Relaxed structures: Pm-3m ThTe(111) on P21/m MoTe2(001)

6 cells of ThTe(111) on 7 of MoTe2(001), with [1-21] along [120]; the film is strained by +2.5% and −1.9% in the plane and +0.1% along its normal. The learned potential PET-MAD placed the film on the substrate, for up to three pairs of terminations. DFT then relaxed up to 6 Å on each side of the interface, with the rest of the substrate held and the rest of the film rigid, and the same atoms of each slab alone.

The interface (28 Mo, 92 Te and 36 Th atoms), relaxed in r2SCAN+rVV10:
156
Lattice="-6.9945 6.3308 0 -10.4918 -12.6615 0 0 0 38.4" pbc="T T F"
Te -11.366 -9.033 6.551
Te -7.869 -9.033 6.551
Te -11.366 -2.703 6.551
Te -7.869 -2.703 6.551
Te -4.371 -2.703 6.551
Te -7.869 3.628 6.551
Te -4.371 3.628 6.551
Te -16.612 -5.89 7.124
Te -13.115 -5.89 7.124
Te -9.618 -5.89 7.124
Te -6.12 -5.89 7.124
Te -9.618 0.441 7.124
Te -6.12 0.441 7.124
Te -2.623 0.441 7.124
Mo -13.114 -8.364 8.5
Mo -9.616 -8.364 8.5
Mo -13.114 -2.034 8.5
Mo -9.616 -2.034 8.5
Mo -6.119 -2.034 8.5
Mo -2.622 -2.034 8.5
Mo -6.119 4.297 8.5
Mo -11.368 -10.652 8.703
Mo -14.866 -4.321 8.703
Mo -11.368 -4.321 8.703
Mo -7.871 -4.321 8.703
Mo -4.374 -4.321 8.703
Mo -7.871 2.01 8.703
Mo -4.374 2.01 8.703
Te -14.87 -6.799 10.05
Te -11.373 -6.799 10.05
Te -7.876 -6.799 10.05
Te -11.373 -0.468 10.05
Te -7.876 -0.468 10.05
Te -4.378 -0.468 10.05
Te -0.881 -0.468 10.05
Te -13.115 -9.989 10.653
Te -9.617 -9.989 10.653
Te -13.115 -3.659 10.653
Te -9.617 -3.659 10.653
Te -6.12 -3.659 10.653
Te -9.617 2.672 10.653
Te -6.12 2.672 10.653
Te -9.632 0.041 13.632
Te -16.619 -6.361 13.726
Te -9.636 -6.258 13.729
Te -13.04 -6.152 13.664
Te -2.637 0.038 13.682
Te -6.102 0.096 13.662
Te -6.159 -6.367 13.766
Te -4.397 -3.017 14.105
Te -11.427 -9.422 14.192
Te -11.385 -3.015 14.21
Te -4.274 3.24 14.179
Te -7.907 -3.152 14.289
Te -7.852 3.167 14.268
Te -7.86 -9.468 14.392
Mo -14.682 -6.967 15.581
Mo -0.994 -0.675 15.641
Mo -7.855 -0.579 15.58
Mo -4.388 -0.577 15.645
Mo -11.287 -0.526 15.647
Mo -9.846 -10.971 15.732
Mo -11.401 -6.966 15.653
Mo -7.985 -6.913 15.707
Mo -9.824 1.751 15.701
Mo -12.873 -4.578 15.847
Mo -9.846 -4.582 15.828
Mo -5.926 -4.589 15.751
Mo -5.893 1.727 15.769
Mo -2.62 1.667 15.847
Te -6.172 -2.127 17.081
Te -6.038 4.213 17.06
Te -13.072 -8.548 17.188
Te -9.632 -8.531 17.166
Te -2.678 -2.193 17.224
Te -9.627 -2.119 17.162
Te -14.935 -5.278 17.522
Te -7.913 1.182 17.549
Te -7.848 -4.998 17.579
Te -13.055 -2.128 17.6
Te -11.305 -11.783 17.767
Te -4.33 -5.161 17.815
Te -11.327 -5.494 17.901
Te -4.376 1.004 17.984
Th -8.03 -7.183 19.662
Th -4.696 -1.698 19.774
Th -10.868 -1.157 19.84
Th -6.323 2.811 19.841
Th -12.768 -10.299 19.984
Th -13.506 -4.361 19.986
Te -14.429 -7.789 20.863
Te -9.43 -9.593 21.032
Te -1.918 -0.986 21.037
Te -7.378 -0.092 21.022
Te -5.697 -5.131 21.116
Te -10.647 -4.115 21.168
Th -11.469 -7.219 22.128
Th -9.638 2.149 22.081
Th -16.726 -6.164 22.24
Th -7.896 -3.052 22.221
Th -4.465 0.969 22.345
Th -13.162 -1.963 22.413
Te -6.737 3.21 23.201
Te -12.099 -10.405 23.285
Te -8.554 -6.263 23.304
Te -13.771 -5.136 23.3
Te -4.976 -2.11 23.258
Te -10.24 -0.939 23.278
Th -14.357 -8.316 24.318
Th -9.143 -9.385 24.369
Th -5.597 -5.188 24.371
Th -10.842 -4.124 24.391
Th -2.096 -1.026 24.367
Th -7.362 0.066 24.366
Te -11.44 -7.306 25.521
Te -16.686 -6.251 25.521
Te -7.943 -3.086 25.521
Te -13.189 -2.03 25.521
Te -4.446 1.135 25.521
Te -9.692 2.19 25.521
Th -12.023 -10.472 26.634
Th -8.526 -6.251 26.634
Th -13.772 -5.196 26.634
Th -5.029 -2.03 26.634
Th -10.275 -0.975 26.634
Th -6.777 3.245 26.634
Te -9.108 -9.416 27.746
Te -14.354 -8.361 27.746
Te -5.611 -5.196 27.746
Te -10.857 -4.141 27.746
Te -2.114 -0.975 27.746
Te -7.36 0.08 27.746
Th -11.442 -7.307 28.858
Th -16.688 -6.252 28.858
Th -7.945 -3.087 28.858
Th -13.191 -2.031 28.858
Th -4.447 1.134 28.858
Th -9.693 2.189 28.858
Te -12.021 -10.464 29.873
Te -8.524 -6.244 29.873
Te -13.77 -5.189 29.873
Te -5.027 -2.023 29.873
Te -10.273 -0.968 29.873
Te -6.776 3.253 29.873
Th -9.107 -9.413 30.996
Th -14.353 -8.358 30.996
Th -5.61 -5.192 30.996
Th -10.856 -4.137 30.996
Th -2.113 -0.972 30.996
Th -7.359 0.083 30.996
Te -11.433 -7.296 32.125
Te -16.679 -6.241 32.125
Te -7.936 -3.076 32.125
Te -13.182 -2.02 32.125
Te -4.439 1.145 32.125
Te -9.685 2.2 32.125

The strained slab of Pm-3m ThTe(111) alone (36 Te and 36 Th atoms), relaxed in r2SCAN+rVV10:
72
Lattice="-6.9945 6.3308 0 -10.4918 -12.6615 0 0 0 26.88" pbc="T T F"
Te -17.169 -6.421 6.808
Te -3.42 -4.015 7.047
Th -12.102 -10.497 8.092
Th -14.16 -5.39 8.092
Th -7.09 3.253 8.061
Th -10.637 -0.65 8.236
Th -2.529 -1.075 8.334
Th -6.164 -5.247 8.517
Te -11.059 -4.082 8.751
Te -9.124 -9.421 8.884
Te -14.458 -8.393 8.915
Te -7.416 0.106 8.91
Th -11.456 -7.279 10.046
Th -16.891 -6.295 10.068
Th -8.002 -2.947 10.075
Th -13.235 -2.143 10.141
Th -4.479 1.218 10.087
Th -9.721 2.137 10.193
Te -8.463 -6.16 10.975
Te -4.983 -1.976 10.988
Te -12.045 -10.383 11.221
Te -13.771 -5.244 11.207
Te -6.797 3.266 11.242
Te -10.293 -1.007 11.301
Th -5.597 -5.144 12.15
Th -10.834 -4.149 12.196
Th -2.126 -0.946 12.175
Th -7.312 0.058 12.249
Th -9.114 -9.372 12.257
Th -14.36 -8.33 12.255
Te -11.432 -7.295 13.386
Te -16.678 -6.24 13.386
Te -7.935 -3.075 13.386
Te -13.181 -2.019 13.386
Te -4.438 1.146 13.386
Te -9.684 2.201 13.386
Th -12.015 -10.46 14.499
Th -8.518 -6.24 14.499
Th -13.764 -5.185 14.499
Th -5.021 -2.02 14.499
Th -10.267 -0.964 14.499
Th -6.769 3.256 14.499
Te -9.101 -9.405 15.611
Te -14.346 -8.35 15.611
Te -5.603 -5.185 15.611
Te -10.849 -4.13 15.611
Te -2.106 -0.964 15.611
Te -7.352 0.091 15.611
Th -11.434 -7.296 16.724
Th -16.68 -6.241 16.724
Th -7.937 -3.076 16.724
Th -13.183 -2.02 16.724
Th -4.44 1.145 16.724
Th -9.686 2.2 16.724
Te -12.014 -10.453 17.739
Te -8.516 -6.233 17.739
Te -13.762 -5.177 17.739
Te -5.019 -2.012 17.739
Te -10.265 -0.957 17.739
Te -6.768 3.264 17.739
Th -9.1 -9.402 18.861
Th -14.345 -8.347 18.861
Th -5.602 -5.181 18.861
Th -10.848 -4.126 18.861
Th -2.105 -0.961 18.861
Th -7.351 0.094 18.861
Te -11.425 -7.285 19.991
Te -16.671 -6.23 19.991
Te -7.928 -3.065 19.991
Te -13.174 -2.01 19.991
Te -4.431 1.156 19.991
Te -9.677 2.211 19.991

The interface (28 Mo, 92 Te and 36 Th atoms), relaxed in r2SCAN+rVV10:
156
Lattice="-6.9945 6.3308 0 -10.4918 -12.6615 0 0 0 38.4" pbc="T T F"
Te -13.11 -7.62 6.571
Te -9.613 -7.62 6.571
Te -13.11 -1.29 6.571
Te -9.613 -1.29 6.571
Te -6.115 -1.289 6.571
Te -2.618 -1.29 6.571
Te -6.115 5.041 6.571
Te -11.364 -10.764 7.141
Te -14.861 -4.433 7.141
Te -11.364 -4.434 7.141
Te -7.867 -4.433 7.141
Te -4.369 -4.434 7.141
Te -7.867 1.897 7.141
Te -4.369 1.897 7.141
Mo -14.86 -8.285 8.521
Mo -11.363 -8.285 8.521
Mo -7.865 -8.285 8.521
Mo -11.363 -1.955 8.521
Mo -7.865 -1.955 8.521
Mo -4.368 -1.955 8.521
Mo -7.865 4.376 8.521
Mo -16.613 -5.998 8.721
Mo -13.115 -5.998 8.721
Mo -9.618 -5.998 8.721
Mo -6.121 -5.998 8.721
Mo -9.618 0.332 8.721
Mo -6.121 0.332 8.721
Mo -2.623 0.332 8.721
Te -13.114 -9.858 10.07
Te -9.616 -9.858 10.07
Te -13.114 -3.527 10.07
Te -9.616 -3.527 10.07
Te -6.119 -3.527 10.07
Te -9.616 2.803 10.07
Te -6.119 2.803 10.07
Te -14.863 -6.663 10.67
Te -11.366 -6.663 10.67
Te -7.869 -6.663 10.67
Te -11.366 -0.332 10.67
Te -7.869 -0.332 10.67
Te -4.372 -0.332 10.67
Te -0.874 -0.332 10.67
Te -7.923 -9.364 13.59
Te -7.833 -2.972 13.614
Te -4.371 -2.975 13.619
Te -4.338 3.357 13.741
Te -11.35 -9.226 13.755
Te -11.324 -2.873 13.805
Te -7.847 3.432 13.801
Te -16.571 -6.215 14.128
Te -6.214 -6.16 14.142
Te -9.56 -6.142 14.234
Te -6.117 0.258 14.179
Te -13.057 -6.075 14.342
Te -9.542 0.343 14.312
Te -2.662 0.302 14.338
Mo -9.493 -8.594 15.647
Mo -13.335 -2.273 15.585
Mo -6.101 -2.251 15.556
Mo -2.764 -2.256 15.639
Mo -9.386 -2.206 15.615
Mo -11.106 -10.988 15.726
Mo -13.154 -8.614 15.712
Mo -15.031 -4.619 15.749
Mo -4.611 -4.629 15.701
Mo -6.018 4.011 15.723
Mo -11.099 -4.597 15.821
Mo -7.867 -4.587 15.797
Mo -4.588 1.735 15.869
Mo -7.617 1.787 15.882
Te -11.418 -0.808 16.994
Te -14.86 -6.999 17.149
Te -0.838 -0.77 17.11
Te -7.82 -0.662 17.143
Te -11.289 -7.092 17.23
Te -4.427 -0.74 17.152
Te -7.827 -7.031 17.272
Te -13.093 -3.975 17.551
Te -2.516 2.1 17.559
Te -9.693 2.257 17.585
Te -6.172 -3.817 17.741
Te -9.634 -10.217 17.787
Te -9.465 -3.724 17.802
Te -6.023 2.442 18.203
Th -13.477 -8.324 19.538
Th -6.164 -1.167 19.788
Th -11.651 0.663 19.77
Th -8.476 4.099 19.808
Th -11.118 -5.369 19.87
Th -14.695 -4.336 20.17
Te -12.229 -2.443 20.817
Te -3.493 0.1 20.946
Te -10.523 -8.425 20.984
Te -16.06 -7.218 20.97
Te -8.71 1.02 20.958
Te -7.133 -4.059 21.093
Th -5.887 2.242 21.908
Th -11.19 -11.45 22.118
Th -7.718 -7.171 22.063
Th -9.391 -1.937 22.122
Th -4.163 -3.008 22.201
Th -13.011 -6.302 22.268
Te -10.074 -5.108 23.122
Te -13.538 -9.423 23.189
Te -6.493 -0.905 23.178
Te -11.753 0.178 23.198
Te -8.235 4.324 23.165
Te -15.287 -4.045 23.266
Th -12.35 -2.998 24.183
Th -8.814 1.192 24.25
Th -10.62 -8.298 24.275
Th -15.86 -7.269 24.271
Th -7.105 -4.082 24.293
Th -3.604 0.128 24.256
Te -11.187 -11.476 25.416
Te -7.689 -7.255 25.416
Te -12.935 -6.2 25.416
Te -4.192 -3.035 25.416
Te -9.438 -1.98 25.416
Te -5.941 2.241 25.416
Th -13.518 -9.366 26.528
Th -10.021 -5.145 26.528
Th -15.267 -4.09 26.528
Th -6.523 -0.925 26.528
Th -11.769 0.13 26.528
Th -8.272 4.351 26.528
Te -10.603 -8.31 27.64
Te -15.849 -7.255 27.64
Te -7.106 -4.09 27.64
Te -12.352 -3.035 27.64
Te -3.609 0.131 27.64
Te -8.854 1.186 27.64
Th -11.188 -11.477 28.753
Th -7.691 -7.257 28.753
Th -12.937 -6.201 28.753
Th -4.194 -3.036 28.753
Th -9.44 -1.981 28.753
Th -5.942 2.24 28.753
Te -13.516 -9.358 29.768
Te -10.019 -5.138 29.768
Te -15.265 -4.083 29.768
Te -6.522 -0.917 29.768
Te -11.768 0.138 29.768
Te -8.27 4.358 29.768
Th -10.602 -8.307 30.89
Th -15.848 -7.252 30.89
Th -7.105 -4.087 30.89
Th -12.351 -3.032 30.89
Th -3.608 0.134 30.89
Th -8.854 1.189 30.89
Te -11.18 -11.466 32.02
Te -7.682 -7.245 32.02
Te -12.928 -6.19 32.02
Te -4.185 -3.025 32.02
Te -9.431 -1.97 32.02
Te -5.934 2.251 32.02

The interface (28 Mo, 92 Te and 36 Th atoms), relaxed in r2SCAN+rVV10:
156
Lattice="-6.9945 6.3308 0 -10.4918 -12.6615 0 0 0 38.4" pbc="T T F"
Te -13.11 -7.62 6.53
Te -9.613 -7.62 6.53
Te -13.11 -1.29 6.53
Te -9.613 -1.29 6.53
Te -6.115 -1.289 6.53
Te -2.618 -1.29 6.53
Te -6.115 5.041 6.53
Te -11.364 -10.764 7.1
Te -14.861 -4.433 7.1
Te -11.364 -4.434 7.1
Te -7.867 -4.433 7.1
Te -4.369 -4.434 7.1
Te -7.867 1.897 7.1
Te -4.369 1.897 7.1
Mo -14.86 -8.285 8.48
Mo -11.363 -8.285 8.48
Mo -7.865 -8.285 8.48
Mo -11.363 -1.955 8.48
Mo -7.865 -1.955 8.48
Mo -4.368 -1.955 8.48
Mo -7.865 4.376 8.48
Mo -16.613 -5.998 8.68
Mo -13.115 -5.998 8.68
Mo -9.618 -5.998 8.68
Mo -6.121 -5.998 8.68
Mo -9.618 0.332 8.68
Mo -6.121 0.332 8.68
Mo -2.623 0.332 8.68
Te -13.114 -9.858 10.029
Te -9.616 -9.858 10.029
Te -13.114 -3.527 10.029
Te -9.616 -3.527 10.029
Te -6.119 -3.527 10.029
Te -9.616 2.803 10.029
Te -6.119 2.803 10.029
Te -14.863 -6.663 10.629
Te -11.366 -6.663 10.629
Te -7.869 -6.663 10.629
Te -11.366 -0.332 10.629
Te -7.869 -0.332 10.629
Te -4.372 -0.332 10.629
Te -0.874 -0.332 10.629
Te -11.377 -9.329 13.545
Te -4.437 -3.03 13.57
Te -7.851 3.334 13.55
Te -4.391 3.268 13.576
Te -7.843 -9.316 13.681
Te -11.361 -2.95 13.719
Te -7.872 -3.008 13.664
Te -6.197 -6.259 14.185
Te -16.592 -6.179 14.174
Te -13.135 -6.152 14.179
Te -9.635 -6.144 14.217
Te -6.055 0.099 14.175
Te -2.661 0.138 14.181
Te -9.597 0.177 14.231
Mo -13.155 -8.677 15.489
Mo -9.684 -8.657 15.522
Mo -2.661 -2.366 15.464
Mo -6.098 4.004 15.524
Mo -9.548 -2.314 15.63
Mo -6.125 -2.348 15.608
Mo -11.357 -10.97 15.685
Mo -4.566 -4.688 15.672
Mo -13.112 -2.347 15.69
Mo -7.652 1.699 15.673
Mo -14.868 -4.641 15.794
Mo -11.449 -4.638 15.801
Mo -7.885 -4.63 15.814
Mo -4.349 1.7 15.806
Te -11.43 -7.126 17.005
Te -14.858 -7.127 17.107
Te -11.338 -0.76 17.132
Te -0.891 -0.792 17.054
Te -7.813 -0.716 17.122
Te -7.924 -7.105 17.187
Te -4.343 -0.828 17.177
Te -9.608 2.222 17.42
Te -13.026 -10.247 17.656
Te -9.682 -10.241 17.658
Te -6.114 2.459 17.733
Te -13.18 -4.082 17.808
Te -6.066 -4.05 17.757
Te -9.694 -3.978 17.752
Th -7.982 -5.519 20.006
Te -10.893 -6.804 20.482
Te -16.265 -5.915 20.539
Te -7.571 -2.377 20.517
Te -12.839 -1.486 20.523
Te -4.038 1.514 20.642
Te -9.281 2.706 20.663
Th -11.571 -10.026 21.388
Th -13.333 -4.679 21.362
Th -6.329 3.656 21.407
Th -4.6 -1.52 21.482
Th -9.933 -0.408 21.523
Te -8.718 -9.115 22.678
Te -13.88 -7.911 22.66
Te -5.252 -4.691 22.653
Te -10.521 -3.583 22.658
Te -1.692 -0.515 22.705
Te -6.975 0.539 22.725
Th -10.948 -6.82 23.653
Th -16.252 -5.809 23.706
Th -7.57 -2.624 23.687
Th -12.859 -1.521 23.683
Th -4.02 1.6 23.757
Th -9.286 2.667 23.78
Te -11.603 -10 24.792
Te -13.334 -4.758 24.78
Te -4.649 -1.573 24.802
Te -9.903 -0.523 24.798
Te -6.355 3.705 24.792
Te -8.132 -5.783 24.953
Th -8.709 -8.966 25.937
Th -13.955 -7.911 25.937
Th -5.212 -4.745 25.937
Th -10.457 -3.69 25.937
Th -1.714 -0.525 25.937
Th -6.96 0.53 25.937
Te -11.04 -6.856 27.05
Te -16.286 -5.801 27.05
Te -7.543 -2.635 27.05
Te -12.789 -1.58 27.05
Te -4.046 1.585 27.05
Te -9.292 2.64 27.05
Th -11.624 -10.02 28.194
Th -8.127 -5.799 28.194
Th -13.373 -4.744 28.194
Th -4.63 -1.579 28.194
Th -9.876 -0.524 28.194
Th -6.379 3.697 28.194
Te -8.707 -8.961 29.181
Te -13.953 -7.906 29.181
Te -5.21 -4.741 29.181
Te -10.456 -3.686 29.181
Te -1.713 -0.52 29.181
Te -6.959 0.535 29.181
Th -11.036 -6.847 30.322
Th -16.282 -5.792 30.322
Th -7.539 -2.626 30.322
Th -12.785 -1.571 30.322
Th -4.041 1.594 30.322
Th -9.287 2.649 30.322
Te -11.638 -10.045 31.662
Te -8.141 -5.825 31.662
Te -13.386 -4.77 31.662
Te -4.643 -1.604 31.662
Te -9.889 -0.549 31.662
Te -6.392 3.671 31.662
Th -8.697 -8.945 32.243
Th -13.943 -7.89 32.243
Th -5.2 -4.725 32.243
Th -10.446 -3.669 32.243
Th -1.703 -0.504 32.243
Th -6.948 0.551 32.243

The strained slab of Pm-3m ThTe(111) alone (36 Te and 36 Th atoms), relaxed in r2SCAN+rVV10:
72
Lattice="-6.9945 6.3308 0 -10.4918 -12.6615 0 0 0 25.6" pbc="T T F"
Te -11.093 -6.787 6.901
Te -16.338 -5.73 6.901
Te -7.596 -2.565 6.901
Te -12.842 -1.511 6.901
Te -4.099 1.654 6.901
Te -9.344 2.71 6.901
Th -11.665 -9.933 8.002
Th -8.168 -5.711 8.002
Th -13.413 -4.657 8.002
Th -4.671 -1.492 8.002
Th -9.917 -0.436 8.002
Th -6.419 3.785 8.002
Te -8.761 -8.902 9.145
Te -14.006 -7.846 9.145
Te -5.264 -4.681 9.145
Te -10.509 -3.626 9.145
Te -1.766 -0.461 9.145
Te -7.012 0.595 9.145
Th -11.089 -6.788 10.147
Th -16.335 -5.735 10.147
Th -7.591 -2.567 10.147
Th -12.839 -1.513 10.147
Th -4.095 1.653 10.147
Th -9.34 2.707 10.147
Te -11.677 -9.965 11.273
Te -8.179 -5.744 11.273
Te -13.425 -4.689 11.273
Te -4.682 -1.524 11.273
Te -9.928 -0.469 11.273
Te -6.431 3.752 11.273
Th -8.765 -8.916 12.388
Th -14.011 -7.861 12.388
Th -5.267 -4.696 12.388
Th -10.513 -3.641 12.388
Th -1.77 -0.475 12.388
Th -7.016 0.58 12.388
Te -11.096 -6.806 13.5
Te -16.342 -5.751 13.5
Te -7.599 -2.586 13.5
Te -12.845 -1.531 13.5
Te -4.102 1.635 13.5
Te -9.347 2.69 13.5
Th -11.68 -9.97 14.644
Th -8.183 -5.75 14.644
Th -13.429 -4.695 14.644
Th -4.686 -1.529 14.644
Th -9.932 -0.474 14.644
Th -6.434 3.746 14.644
Te -8.763 -8.912 15.632
Te -14.009 -7.856 15.632
Te -5.266 -4.691 15.632
Te -10.512 -3.636 15.632
Te -1.769 -0.471 15.632
Te -7.015 0.585 15.632
Th -11.092 -6.797 16.772
Th -16.338 -5.742 16.772
Th -7.594 -2.577 16.772
Th -12.84 -1.522 16.772
Th -4.097 1.644 16.772
Th -9.343 2.699 16.772
Te -11.694 -9.996 18.113
Te -8.196 -5.775 18.113
Te -13.442 -4.72 18.113
Te -4.699 -1.555 18.113
Te -9.945 -0.5 18.113
Te -6.448 3.721 18.113
Th -8.753 -8.896 18.694
Th -13.999 -7.84 18.694
Th -5.256 -4.675 18.694
Th -10.502 -3.62 18.694
Th -1.758 -0.455 18.694
Th -7.004 0.601 18.694
